Relaxed structures: Pbcn Mo2C(101) on P-62m CaAgAs(0001)

2 cells of Mo2C(101) on 2 of CaAgAs(0001), with [10-1] along [2-1-10]; the film is strained by +2.9% and +2.2% in the plane and −1.9% along its normal. The learned potential PET-MAD placed the film on the substrate, for up to three pairs of terminations. DFT then relaxed up to 6 Å on each side of the interface, with the rest of the substrate held and the rest of the film rigid, and the same atoms of each slab alone.

The interface (36 Ag, 36 As, 28 C, 36 Ca and 56 Mo atoms), relaxed in r2SCAN+rVV10:
192
Lattice="-3.5902 6.2184 0 -10.7706 -6.2184 0 0 0 51.2" pbc="T T F"
As -14.301 -0.1 6.867
Ca -11.475 0.135 7.278
Ca -1.375 2.375 7.287
Ca -5.15 3.79 7.277
As -10.74 -2.059 9.071
Ag -13.475 -1.53 9.144
As -3.619 2.053 9.071
Ag -9.848 -4.669 9.189
As -7.163 -4.124 9.152
As -3.618 -2.079 9.155
Ag -1.806 -0.023 9.197
Ag -6.241 -1.631 9.252
Ag -9.01 0.036 9.345
Ag -6.297 1.601 9.344
As -7.157 -0.042 11.216
Ca -8.676 -2.614 11.252
Ca -11.415 0.011 11.296
Ca -4.171 -0.016 11.254
As -0.014 0.021 11.295
Ca -8.669 2.573 11.293
Ca -1.507 2.605 11.265
Ca -5.076 3.668 11.295
Ag -9.875 -4.667 13.395
As -7.18 -4.146 13.395
As -10.771 -2.073 13.395
As -3.59 -2.073 13.395
Ag -6.284 -1.552 13.395
Ag -8.972 0 13.395
Ag -1.792 0 13.395
Ag -6.284 1.552 13.395
As -3.59 2.073 13.395
Ag -2.694 4.667 13.395
Ca -8.666 -2.573 15.528
Ca -11.389 0 15.528
As -7.18 0 15.528
Ca -4.209 0 15.528
As 0 0 15.528
Ca -8.666 2.573 15.528
Ca -1.486 2.573 15.528
Ca -5.076 3.645 15.528
Ag -9.875 -4.667 17.66
As -7.18 -4.146 17.66
As -10.771 -2.073 17.66
As -3.59 -2.073 17.66
Ag -6.284 -1.552 17.66
Ag -8.972 0 17.66
Ag -1.792 0 17.66
Ag -6.284 1.552 17.66
As -3.59 2.073 17.66
Ag -2.694 4.667 17.66
Ca -8.666 -2.573 19.792
Ca -11.389 0 19.792
As -7.18 0 19.792
Ca -4.209 0 19.792
As 0 0 19.792
Ca -8.666 2.573 19.792
Ca -1.486 2.573 19.792
Ca -5.076 3.645 19.792
Ag -9.875 -4.667 21.924
As -7.18 -4.146 21.924
As -10.771 -2.073 21.924
As -3.59 -2.073 21.924
Ag -6.284 -1.552 21.924
Ag -8.972 0 21.924
Ag -1.792 0 21.924
Ag -6.284 1.552 21.924
As -3.59 2.073 21.924
Ag -2.694 4.667 21.924
Ca -8.666 -2.573 24.056
Ca -11.389 0 24.056
As -7.18 0 24.056
Ca -4.209 0 24.056
As 0 0 24.056
Ca -8.666 2.573 24.056
Ca -1.486 2.573 24.056
Ca -5.076 3.645 24.056
Ag -9.875 -4.667 26.188
As -7.18 -4.146 26.188
As -10.771 -2.073 26.188
As -3.59 -2.073 26.188
Ag -6.284 -1.552 26.188
Ag -8.972 0 26.188
Ag -1.792 0 26.188
Ag -6.284 1.552 26.188
As -3.59 2.073 26.188
Ag -2.694 4.667 26.188
Ca -8.638 -2.623 28.187
Ca -4.207 -0.055 28.185
Ca -11.454 -0.037 28.244
Ca -8.614 2.496 28.216
As -10.832 -6.095 28.262
As -7.192 -0.005 28.352
Ca -4.976 3.745 28.374
Ca -12.274 -3.579 28.612
Ag -6.181 -1.582 30.168
As -10.737 1.956 30.155
As -7.12 3.979 30.189
Ag -8.927 -0.046 30.507
Ag -9.783 -5.423 30.558
Ag -6.199 1.378 30.668
As -11.394 -1.565 30.929
As -3.644 2.914 30.921
Ca -3.422 0.132 31.628
Ca -8.879 -2.775 31.687
Ag -11.783 -4.199 32.227
Ca -8.733 2.602 32.2
Mo -11.082 0.509 32.509
Mo -5.662 3.568 32.529
Ag -3.58 5.507 32.587
As -6.522 -1.025 32.7
Mo -8.815 -0.348 33.742
Mo -3.446 2.731 33.68
Mo -11.383 -1.89 33.812
Mo -5.99 1.213 33.83
C -9.359 -2.361 33.94
C -3.902 0.743 33.9
C -7.076 3.077 33.939
C -12.407 -0.038 33.96
Mo -9.752 -4.426 34.315
Mo -4.431 -1.277 34.387
Mo -1.959 0.129 34.447
Mo -7.372 -2.902 34.48
Mo -13.575 -0.914 35.428
Mo -10.954 0.706 35.381
Mo -5.585 3.794 35.367
Mo -8.18 2.201 35.454
C -11.139 -5.328 35.647
C -5.766 -2.233 35.73
C -8.904 0.15 35.687
C -3.507 3.254 35.665
Mo -12.182 -3.479 35.89
Mo -9.553 -1.915 36.001
Mo -6.821 -0.383 35.974
Mo -4.162 1.204 35.984
Mo -9.759 -4.661 37.118
Mo -7.044 -3.147 37.119
Mo -1.663 -0.02 37.092
Mo -4.368 -1.536 37.155
C -10.861 -2.855 37.414
C -5.46 0.274 37.434
C -11.269 1.052 37.414
C -5.875 4.184 37.41
Mo -11.881 -0.989 37.68
Mo -9.223 0.533 37.715
Mo -6.486 2.138 37.681
Mo -3.825 3.663 37.687
Mo -9.389 -2.184 38.835
Mo -4.003 0.925 38.835
Mo -12.097 -3.723 38.872
Mo -6.712 -0.614 38.872
C -7.325 -2.673 39.134
C -13.143 -1.888 39.134
C -1.94 0.437 39.134
C -7.757 1.221 39.134
Mo -14.215 -0.063 39.388
Mo -11.525 1.51 39.426
Mo -8.829 3.046 39.388
Mo -6.139 4.619 39.426
Mo -9.065 0.293 40.509
Mo -3.679 3.402 40.509
Mo -11.79 -1.26 40.608
Mo -6.404 1.849 40.608
C -9.693 -1.726 40.837
C -12.807 0.594 40.85
C -4.308 1.383 40.837
C -7.422 3.703 40.85
Mo -10.244 -3.802 41.113
Mo -7.614 -2.206 41.132
Mo -4.859 -0.693 41.113
Mo -2.228 0.903 41.132
Mo -14.06 -0.35 42.319
Mo -11.28 1.209 42.313
Mo -8.675 2.76 42.319
Mo -5.895 4.319 42.313
C -11.558 -4.721 42.565
C -6.173 -1.611 42.565
C -9.255 0.735 42.631
C -3.87 3.844 42.631
Mo -12.635 -2.875 42.721
Mo -7.25 0.234 42.721
Mo -9.798 -1.303 42.838
Mo -4.413 1.807 42.838
Mo -7.59 -2.703 43.728
Mo -2.204 0.406 43.728
Mo -10.207 -3.867 43.844
Mo -4.821 -0.758 43.844
C -11.293 -2.13 44.145
Mo -12.236 -0.298 44.138
C -5.908 0.98 44.145
Mo -6.851 2.811 44.138
C -8.256 -4.52 44.381
C -2.871 -1.411 44.381

The strained slab of Pbcn Mo2C(101) alone (28 C and 56 Mo atoms), relaxed in r2SCAN+rVV10:
84
Lattice="-3.5902 6.2184 0 -10.7706 -6.2184 0 0 0 25.6" pbc="T T F"
Mo -10.792 1.039 7.082
Mo -5.407 4.148 7.082
C -9.354 -2.38 7.806
C -3.969 0.729 7.806
Mo -8.825 -0.379 7.898
C -12.387 0.028 7.896
Mo -3.44 2.73 7.898
C -7.002 3.137 7.896
Mo -11.346 -1.839 8.1
Mo -5.961 1.27 8.1
Mo -9.741 -4.356 8.475
Mo -7.423 -2.944 8.516
Mo -4.356 -1.247 8.475
Mo -2.038 0.166 8.516
Mo -13.659 -0.904 9.364
Mo -8.273 2.205 9.364
Mo -10.963 0.634 9.536
Mo -5.577 3.743 9.536
C -11.167 -5.336 9.719
C -5.782 -2.227 9.719
C -8.874 0.117 9.826
C -3.489 3.226 9.825
Mo -12.159 -3.454 9.976
Mo -6.774 -0.345 9.977
Mo -9.542 -1.927 10.097
Mo -4.156 1.182 10.096
Mo -9.775 -4.677 11.22
Mo -7.03 -3.128 11.193
Mo -4.389 -1.568 11.22
Mo -1.645 -0.019 11.193
C -10.837 -2.855 11.521
C -5.451 0.255 11.522
C -11.265 1.076 11.555
C -5.88 4.185 11.555
Mo -11.868 -1.005 11.798
Mo -9.195 0.57 11.815
Mo -6.483 2.105 11.798
Mo -3.81 3.679 11.815
Mo -9.37 -2.189 12.942
Mo -3.985 0.92 12.942
Mo -12.079 -3.728 12.978
Mo -6.693 -0.619 12.978
C -7.307 -2.678 13.241
C -13.124 -1.893 13.241
C -1.922 0.432 13.241
C -7.739 1.216 13.241
Mo -14.197 -0.068 13.494
Mo -11.506 1.505 13.533
Mo -8.811 3.041 13.494
Mo -6.121 4.614 13.533
Mo -9.046 0.288 14.616
Mo -3.661 3.397 14.616
Mo -11.771 -1.265 14.714
Mo -6.386 1.844 14.714
C -9.675 -1.731 14.943
C -4.29 1.378 14.943
C -12.789 0.589 14.957
C -7.404 3.698 14.957
Mo -10.226 -3.807 15.22
Mo -7.595 -2.211 15.238
Mo -4.841 -0.698 15.22
Mo -2.21 0.898 15.238
Mo -14.042 -0.355 16.426
Mo -11.262 1.204 16.419
Mo -8.657 2.755 16.426
Mo -5.876 4.314 16.419
C -11.54 -4.726 16.672
C -6.154 -1.617 16.672
C -9.237 0.73 16.737
C -3.852 3.839 16.737
Mo -12.617 -2.88 16.828
Mo -7.232 0.229 16.828
Mo -9.78 -1.308 16.945
Mo -4.394 1.802 16.945
Mo -7.571 -2.708 17.834
Mo -2.186 0.401 17.834
Mo -10.188 -3.872 17.951
Mo -4.803 -0.763 17.951
Mo -12.218 -0.303 18.245
Mo -6.833 2.806 18.245
C -11.275 -2.135 18.252
C -5.89 0.975 18.252
C -8.238 -4.525 18.487
C -2.853 -1.416 18.487

The interface (36 Ag, 36 As, 28 C, 36 Ca and 56 Mo atoms), relaxed in r2SCAN+rVV10:
192
Lattice="-3.5902 6.2184 0 -10.7706 -6.2184 0 0 0 51.2" pbc="T T F"
As -14.301 -0.1 6.774
Ca -11.475 0.135 7.184
Ca -1.375 2.375 7.194
Ca -5.15 3.79 7.183
As -10.74 -2.059 8.977
Ag -13.475 -1.53 9.05
As -3.619 2.053 8.977
Ag -9.848 -4.669 9.095
As -7.163 -4.124 9.059
As -3.618 -2.079 9.061
Ag -1.806 -0.023 9.104
Ag -6.241 -1.631 9.158
Ag -6.297 1.601 9.25
Ag -9.01 0.036 9.251
As -7.157 -0.042 11.122
Ca -8.676 -2.614 11.158
Ca -11.415 0.011 11.203
Ca -4.171 -0.016 11.16
As -0.014 0.021 11.201
Ca -8.669 2.573 11.199
Ca -1.507 2.605 11.171
Ca -5.076 3.668 11.201
Ag -9.875 -4.667 13.302
As -7.18 -4.146 13.302
As -10.771 -2.073 13.302
As -3.59 -2.073 13.302
Ag -6.284 -1.552 13.302
Ag -8.972 0 13.302
Ag -1.792 0 13.302
Ag -6.284 1.552 13.302
As -3.59 2.073 13.302
Ag -2.694 4.667 13.302
Ca -8.666 -2.573 15.434
Ca -11.389 0 15.434
As -7.18 0 15.434
Ca -4.209 0 15.434
As 0 0 15.434
Ca -8.666 2.573 15.434
Ca -1.486 2.573 15.434
Ca -5.076 3.645 15.434
Ag -9.875 -4.667 17.566
As -7.18 -4.146 17.566
As -10.771 -2.073 17.566
As -3.59 -2.073 17.566
Ag -6.284 -1.552 17.566
Ag -8.972 0 17.566
Ag -1.792 0 17.566
Ag -6.284 1.552 17.566
As -3.59 2.073 17.566
Ag -2.694 4.667 17.566
Ca -8.666 -2.573 19.698
Ca -11.389 0 19.698
As -7.18 0 19.698
Ca -4.209 0 19.698
As 0 0 19.698
Ca -8.666 2.573 19.698
Ca -1.486 2.573 19.698
Ca -5.076 3.645 19.698
Ag -9.875 -4.667 21.83
As -7.18 -4.146 21.83
As -10.771 -2.073 21.83
As -3.59 -2.073 21.83
Ag -6.284 -1.552 21.83
Ag -8.972 0 21.83
Ag -1.792 0 21.83
Ag -6.284 1.552 21.83
As -3.59 2.073 21.83
Ag -2.694 4.667 21.83
Ca -8.666 -2.573 23.962
Ca -11.389 0 23.962
As -7.18 0 23.962
Ca -4.209 0 23.962
As 0 0 23.962
Ca -8.666 2.573 23.962
Ca -1.486 2.573 23.962
Ca -5.076 3.645 23.962
Ag -9.875 -4.667 26.094
As -7.18 -4.146 26.094
As -10.771 -2.073 26.094
As -3.59 -2.073 26.094
Ag -6.284 -1.552 26.094
Ag -8.972 0 26.094
Ag -1.792 0 26.094
Ag -6.284 1.552 26.094
As -3.59 2.073 26.094
Ag -2.694 4.667 26.094
Ca -4.242 -0.005 28.055
Ca -8.64 2.494 28.112
As -10.775 -6.191 28.208
Ca -8.682 -2.589 28.212
As -7.181 0.007 28.189
Ca -5.035 3.708 28.173
Ca -11.439 -0.056 28.257
Ca -12.214 -3.616 28.364
As -3.518 -1.934 29.975
Ag -6.278 -1.631 30.071
As -10.725 2.017 30.164
Ag -9.852 -4.755 30.387
Ag -9.139 -0.135 30.366
Ag -1.38 -0.084 30.541
As -10.898 -2.101 30.584
As -2.823 2.566 31.184
Ag -5.336 3.482 31.612
Ca -8.434 2.542 31.838
As -7.054 -0.055 31.997
Ca -4.039 0.021 31.951
Ag -13.541 -0.966 32.121
Ca -8.567 -2.794 32.179
Mo -3.455 2.804 33.616
Mo -11.272 -1.906 33.78
Mo -8.811 -0.167 33.778
C -10.855 0.171 33.752
C -10.3 -3.705 33.865
C -5.46 3.219 33.863
Mo -5.959 1.139 34.034
C -4.932 -0.657 34.069
Mo -12.809 0.812 34.252
Mo -7.408 3.899 34.432
Mo -4.796 5.187 34.374
Mo -10.23 2.042 34.528
Mo -11.671 -4.301 35.345
Mo -8.957 -2.779 35.344
Mo -3.493 0.334 35.316
Mo -6.322 -1.286 35.465
C -14.231 0.057 35.583
C -2.987 2.389 35.608
C -8.419 -0.743 35.679
C -8.842 3.134 35.707
Mo -13.15 -1.802 35.843
Mo -10.539 -0.318 35.957
Mo -7.777 1.303 35.959
Mo -5.055 2.889 36.015
Mo -1.305 -0.623 37.045
Mo -9.426 -5.312 37.101
Mo -6.74 -3.736 37.09
Mo -4.004 -2.203 37.167
C -8.804 -3.24 37.349
C -3.377 -0.122 37.332
C -11.971 -0.923 37.382
C -6.529 2.19 37.403
Mo -10.896 -2.767 37.633
Mo -8.232 -1.202 37.702
Mo -5.48 0.348 37.665
Mo -2.81 1.907 37.664
Mo -13.335 -1.57 38.838
Mo -10.648 0.006 38.801
Mo -7.95 1.54 38.838
Mo -5.263 3.116 38.801
C -12.269 -3.393 39.1
C -6.884 -0.283 39.1
C -10.04 2.037 39.1
C -4.654 5.147 39.1
Mo -11.225 -5.234 39.353
Mo -8.517 -3.691 39.392
Mo -5.839 -2.124 39.353
Mo -3.131 -0.581 39.392
Mo -11.029 -2.5 40.547
Mo -8.332 -0.936 40.514
Mo -5.644 0.609 40.547
Mo -2.947 2.173 40.514
C -9.969 -4.344 40.77
C -4.584 -1.235 40.77
C -10.389 -0.469 40.827
C -5.003 2.64 40.827
Mo -12.474 0.078 41.07
Mo -9.779 1.559 41.106
Mo -7.089 3.188 41.07
Mo -4.394 4.669 41.106
Mo -8.711 -3.442 42.235
Mo -3.325 -0.332 42.235
Mo -11.313 -4.94 42.304
Mo -5.928 -1.83 42.304
C -8.047 -1.366 42.53
C -13.882 -0.582 42.541
C -2.662 1.743 42.53
C -8.497 2.527 42.541
Mo -12.839 -2.405 42.741
Mo -7.454 0.704 42.741
Mo -10.107 -0.807 42.862
Mo -4.722 2.302 42.862
Mo -10.143 1.896 43.711
Mo -4.758 5.005 43.711
Mo -12.475 0.274 43.84
Mo -7.09 3.383 43.84
Mo -10.535 -3.352 44.222
C -11.574 -1.585 44.177
Mo -5.15 -0.243 44.222
C -6.189 1.524 44.177
Mo -7.767 -2.041 44.363
Mo -2.381 1.069 44.363
C -8.519 -3.967 44.474
C -3.133 -0.858 44.474

The strained slab of Pbcn Mo2C(101) alone (28 C and 56 Mo atoms), relaxed in r2SCAN+rVV10:
84
Lattice="-3.5902 6.2184 0 -10.7706 -6.2184 0 0 0 24" pbc="T T F"
C -10.909 0.114 6.583
C -5.523 3.224 6.582
Mo -8.851 -0.156 6.731
Mo -3.466 2.953 6.732
C -10.351 -3.73 6.876
Mo -11.337 -1.933 6.909
C -4.966 -0.621 6.876
Mo -5.952 1.176 6.909
Mo -12.801 0.817 7.224
Mo -7.416 3.927 7.224
Mo -10.25 2.008 7.383
Mo -4.865 5.117 7.383
Mo -8.938 -2.812 8.235
Mo -3.553 0.297 8.235
Mo -11.704 -4.406 8.298
Mo -6.319 -1.297 8.298
C -14.222 0.009 8.526
C -8.836 3.118 8.526
C -8.416 -0.752 8.562
C -3.03 2.358 8.561
Mo -13.13 -1.806 8.796
Mo -10.538 -0.293 8.832
Mo -7.745 1.303 8.796
Mo -5.153 2.816 8.832
Mo -9.396 -5.316 10.006
Mo -6.717 -3.735 9.974
Mo -4.011 -2.207 10.006
Mo -1.332 -0.626 9.974
C -8.776 -3.239 10.246
C -3.391 -0.13 10.246
C -11.945 -0.925 10.32
C -6.56 2.185 10.32
Mo -10.873 -2.756 10.573
Mo -8.209 -1.197 10.58
Mo -5.487 0.354 10.573
Mo -2.824 1.912 10.58
Mo -13.331 -1.573 11.744
Mo -10.644 0.003 11.708
Mo -7.946 1.536 11.744
Mo -5.259 3.112 11.708
C -12.265 -3.396 12.006
C -6.88 -0.287 12.006
C -10.036 2.034 12.007
C -4.65 5.143 12.007
Mo -11.221 -5.237 12.26
Mo -8.513 -3.694 12.299
Mo -5.835 -2.128 12.26
Mo -3.127 -0.585 12.299
Mo -8.328 -0.94 13.421
Mo -2.943 2.169 13.421
Mo -11.025 -2.503 13.453
Mo -5.64 0.606 13.453
C -9.965 -4.347 13.677
C -4.58 -1.238 13.677
C -10.385 -0.472 13.734
C -4.999 2.637 13.734
Mo -12.47 0.075 13.976
Mo -9.775 1.556 14.012
Mo -7.085 3.184 13.976
Mo -4.39 4.665 14.012
Mo -8.707 -3.445 15.142
Mo -3.321 -0.336 15.142
Mo -11.309 -4.943 15.21
Mo -5.924 -1.834 15.21
C -8.043 -1.37 15.436
C -13.878 -0.586 15.448
C -2.658 1.74 15.436
C -8.493 2.523 15.448
Mo -12.835 -2.409 15.647
Mo -7.45 0.701 15.647
Mo -10.103 -0.81 15.769
Mo -4.718 2.299 15.769
Mo -10.139 1.892 16.618
Mo -4.754 5.001 16.618
Mo -12.471 0.271 16.747
Mo -7.086 3.38 16.747
Mo -10.531 -3.356 17.129
C -11.57 -1.588 17.084
Mo -5.146 -0.247 17.129
C -6.185 1.521 17.084
Mo -7.763 -2.044 17.27
Mo -2.377 1.065 17.27
C -8.515 -3.971 17.381
C -3.129 -0.862 17.381

The interface (36 Ag, 36 As, 28 C, 36 Ca and 56 Mo atoms), relaxed in r2SCAN+rVV10:
192
Lattice="-3.5902 6.2184 0 -10.7706 -6.2184 0 0 0 51.2" pbc="T T F"
As -14.301 -0.1 6.575
Ca -11.475 0.135 6.986
Ca -1.375 2.375 6.995
Ca -5.15 3.79 6.985
As -10.74 -2.059 8.778
As -3.619 2.053 8.779
Ag -9.848 -4.669 8.897
As -7.163 -4.124 8.86
As -3.618 -2.079 8.862
Ag -13.475 -1.53 8.851
Ag -1.806 -0.023 8.905
Ag -6.241 -1.631 8.96
Ag -9.01 0.036 9.052
Ag -6.297 1.601 9.051
As -7.157 -0.042 10.923
Ca -8.676 -2.614 10.96
Ca -11.415 0.011 11.004
Ca -4.171 -0.016 10.962
As -0.014 0.021 11.002
Ca -8.669 2.573 11.001
Ca -1.507 2.605 10.973
Ca -5.076 3.668 11.003
Ag -9.875 -4.667 13.103
As -7.18 -4.146 13.103
As -10.771 -2.073 13.103
As -3.59 -2.073 13.103
Ag -6.284 -1.552 13.103
Ag -8.972 0 13.103
Ag -1.792 0 13.103
Ag -6.284 1.552 13.103
As -3.59 2.073 13.103
Ag -2.694 4.667 13.103
Ca -8.666 -2.573 15.235
Ca -11.389 0 15.235
As -7.18 0 15.235
Ca -4.209 0 15.235
As 0 0 15.235
Ca -8.666 2.573 15.235
Ca -1.486 2.573 15.235
Ca -5.076 3.645 15.235
Ag -9.875 -4.667 17.367
As -7.18 -4.146 17.367
As -10.771 -2.073 17.367
As -3.59 -2.073 17.367
Ag -6.284 -1.552 17.367
Ag -8.972 0 17.367
Ag -1.792 0 17.367
Ag -6.284 1.552 17.367
As -3.59 2.073 17.367
Ag -2.694 4.667 17.367
Ca -8.666 -2.573 19.499
Ca -11.389 0 19.499
As -7.18 0 19.499
Ca -4.209 0 19.499
As 0 0 19.499
Ca -8.666 2.573 19.499
Ca -1.486 2.573 19.499
Ca -5.076 3.645 19.499
Ag -9.875 -4.667 21.631
As -7.18 -4.146 21.631
As -10.771 -2.073 21.631
As -3.59 -2.073 21.631
Ag -6.284 -1.552 21.631
Ag -8.972 0 21.631
Ag -1.792 0 21.631
Ag -6.284 1.552 21.631
As -3.59 2.073 21.631
Ag -2.694 4.667 21.631
Ca -8.666 -2.573 23.763
Ca -11.389 0 23.763
As -7.18 0 23.763
Ca -4.209 0 23.763
As 0 0 23.763
Ca -8.666 2.573 23.763
Ca -1.486 2.573 23.763
Ca -5.076 3.645 23.763
Ag -9.875 -4.667 25.895
As -7.18 -4.146 25.895
As -10.771 -2.073 25.895
As -3.59 -2.073 25.895
Ag -6.284 -1.552 25.895
Ag -8.972 0 25.895
Ag -1.792 0 25.895
Ag -6.284 1.552 25.895
As -3.59 2.073 25.895
Ag -2.694 4.667 25.895
Ca -4.269 0.024 27.842
As -14.265 -0.001 27.991
Ca -11.408 0.036 27.989
As -7.198 -0.031 28.034
Ca -8.656 2.544 28.002
Ca -1.493 2.555 27.997
Ca -5.068 3.649 28.003
Ca -8.687 -2.566 28.074
Ag -1.704 -0.012 29.782
As -3.601 2.027 29.905
As -3.586 -1.777 29.999
As -7.53 -4.232 30.1
Ag -5.819 -0.15 30.471
As -11.041 -2.948 30.661
Ag -9.964 -5.427 31.026
Ag -10.889 -0.357 31.102
Ag -5.67 2.757 31.273
Ca -8.942 2.983 31.502
Ag -2.764 3.948 31.535
As -7.796 0.412 32.167
Ca -8.493 -2.356 32.34
Ca -2.952 0.782 32.416
Mo -11.125 -3.401 33.3
C -10.657 -1.306 33.338
C -5.133 1.723 33.334
C -10.126 -5.199 33.364
Mo -5.695 -0.331 33.517
C -4.675 -2.154 33.557
Mo -12.637 -0.727 33.708
Mo -9.929 0.515 33.794
Mo -4.552 3.611 33.846
Mo -7.133 2.274 33.875
Mo -8.65 -4.387 34.813
Mo -3.197 -1.309 34.845
Mo -6.039 -2.859 34.95
Mo -0.628 0.346 34.901
C -8.112 -2.381 35.012
C -2.699 0.747 35.036
C -3.184 4.67 35.051
C -8.589 1.504 35.156
Mo -10.144 -1.859 35.322
Mo -2.14 2.784 35.3
Mo -7.562 -0.36 35.382
Mo -4.71 1.237 35.388
Mo -10.025 0.901 36.529
Mo -4.575 4.041 36.526
Mo -12.71 -0.673 36.553
Mo -7.307 2.418 36.623
C -8.515 -4.828 36.799
C -11.649 -2.509 36.764
C -3.089 -1.725 36.818
C -6.245 0.596 36.81
Mo -10.611 -4.335 37.06
Mo -7.918 -2.792 37.124
Mo -5.217 -1.226 37.086
Mo -2.529 0.316 37.134
Mo -10.357 -1.564 38.206
Mo -4.947 1.544 38.212
Mo -7.651 -0.054 38.264
Mo -2.268 3.076 38.253
C -6.586 -1.852 38.546
C -9.742 0.469 38.546
C -1.2 1.257 38.546
C -4.356 3.578 38.546
Mo -11.809 0.959 38.838
Mo -9.132 2.526 38.799
Mo -6.424 4.068 38.838
Mo -3.746 5.635 38.799
Mo -10.711 -4.071 39.98
Mo -8.037 -2.494 39.954
Mo -5.325 -0.962 39.98
Mo -2.652 0.615 39.954
C -10.109 -2.006 40.214
C -13.256 0.294 40.24
C -4.723 1.103 40.214
C -7.871 3.403 40.24
Mo -12.2 -1.533 40.544
Mo -6.815 1.576 40.544
Mo -9.47 0 40.571
Mo -4.085 3.109 40.571
Mo -11.956 1.208 41.658
Mo -6.57 4.317 41.658
Mo -9.178 2.811 41.788
Mo -3.793 5.92 41.788
C -7.698 -2.941 41.936
C -2.313 0.168 41.936
C -8.211 0.912 42.062
C -2.825 4.021 42.062
Mo -9.821 -2.478 42.207
Mo -4.436 0.632 42.207
Mo -7.069 -0.867 42.312
Mo -1.684 2.242 42.312
Mo -12.188 -1.238 43.299
Mo -9.805 0.211 43.293
Mo -6.803 1.871 43.299
Mo -4.42 3.32 43.293
Mo -10.181 -4.915 43.702
Mo -4.796 -1.806 43.702
C -11.295 -3.09 43.839
C -5.91 0.019 43.839
Mo -7.676 -3.444 43.86
Mo -2.29 -0.335 43.86
C -11.753 0.773 43.868
C -6.368 3.882 43.868
Mo -9.746 -2.088 44.662
Mo -4.361 1.022 44.662

The strained slab of Pbcn Mo2C(101) alone (28 C and 56 Mo atoms), relaxed in r2SCAN+rVV10:
84
Lattice="-3.5902 6.2184 0 -10.7706 -6.2184 0 0 0 25.6" pbc="T T F"
C -10.736 -1.379 7.098
C -5.351 1.73 7.097
C -10.127 -5.263 7.33
C -4.741 -2.154 7.33
Mo -11.058 -3.41 7.397
Mo -5.673 -0.301 7.397
Mo -12.658 -0.777 7.641
Mo -7.272 2.332 7.641
Mo -10.019 0.423 7.74
Mo -4.634 3.532 7.74
Mo -8.636 -4.416 8.648
Mo -3.25 -1.307 8.648
Mo -6.079 -2.881 8.741
Mo -0.694 0.228 8.741
C -8.112 -2.382 8.877
C -2.727 0.727 8.877
C -8.591 1.485 8.905
C -3.206 4.594 8.905
Mo -10.137 -1.902 9.12
Mo -4.752 1.208 9.12
Mo -7.537 -0.366 9.156
Mo -2.151 2.743 9.156
Mo -10.022 0.921 10.349
Mo -4.636 4.03 10.349
Mo -12.73 -0.705 10.385
Mo -7.345 2.404 10.385
C -8.521 -4.851 10.634
C -11.653 -2.523 10.626
C -3.136 -1.742 10.634
C -6.268 0.586 10.626
Mo -10.614 -4.336 10.918
Mo -5.229 -1.227 10.918
Mo -7.946 -2.816 10.978
Mo -2.561 0.293 10.978
Mo -10.353 -1.59 12.047
Mo -4.967 1.519 12.047
Mo -7.661 -0.055 12.108
Mo -2.276 3.055 12.108
C -6.599 -1.869 12.372
C -9.755 0.451 12.372
C -1.214 1.24 12.372
C -4.37 3.561 12.372
Mo -9.145 2.508 12.625
Mo -3.76 5.617 12.625
Mo -11.822 0.942 12.664
Mo -6.437 4.051 12.664
Mo -10.724 -4.088 13.806
Mo -8.051 -2.512 13.78
Mo -5.339 -0.979 13.806
Mo -2.666 0.597 13.78
C -10.122 -2.023 14.04
C -4.737 1.086 14.04
C -13.27 0.276 14.066
C -7.885 3.386 14.066
Mo -12.214 -1.55 14.37
Mo -9.484 -0.017 14.397
Mo -6.829 1.559 14.37
Mo -4.099 3.092 14.397
Mo -11.969 1.191 15.484
Mo -6.584 4.3 15.484
Mo -9.191 2.794 15.614
Mo -3.806 5.903 15.614
C -7.712 -2.959 15.762
C -2.326 0.15 15.762
C -8.224 0.895 15.888
C -2.839 4.004 15.888
Mo -9.835 -2.495 16.032
Mo -4.449 0.614 16.032
Mo -7.082 -0.885 16.138
Mo -1.697 2.225 16.138
Mo -12.202 -1.255 17.125
Mo -9.819 0.193 17.119
Mo -6.817 1.854 17.125
Mo -4.434 3.303 17.119
Mo -10.195 -4.933 17.528
Mo -4.809 -1.824 17.528
Mo -7.689 -3.462 17.686
C -11.309 -3.108 17.665
Mo -2.304 -0.352 17.686
C -5.924 0.001 17.665
C -11.767 0.756 17.694
C -6.381 3.865 17.694
Mo -9.76 -2.105 18.488
Mo -4.375 1.004 18.488
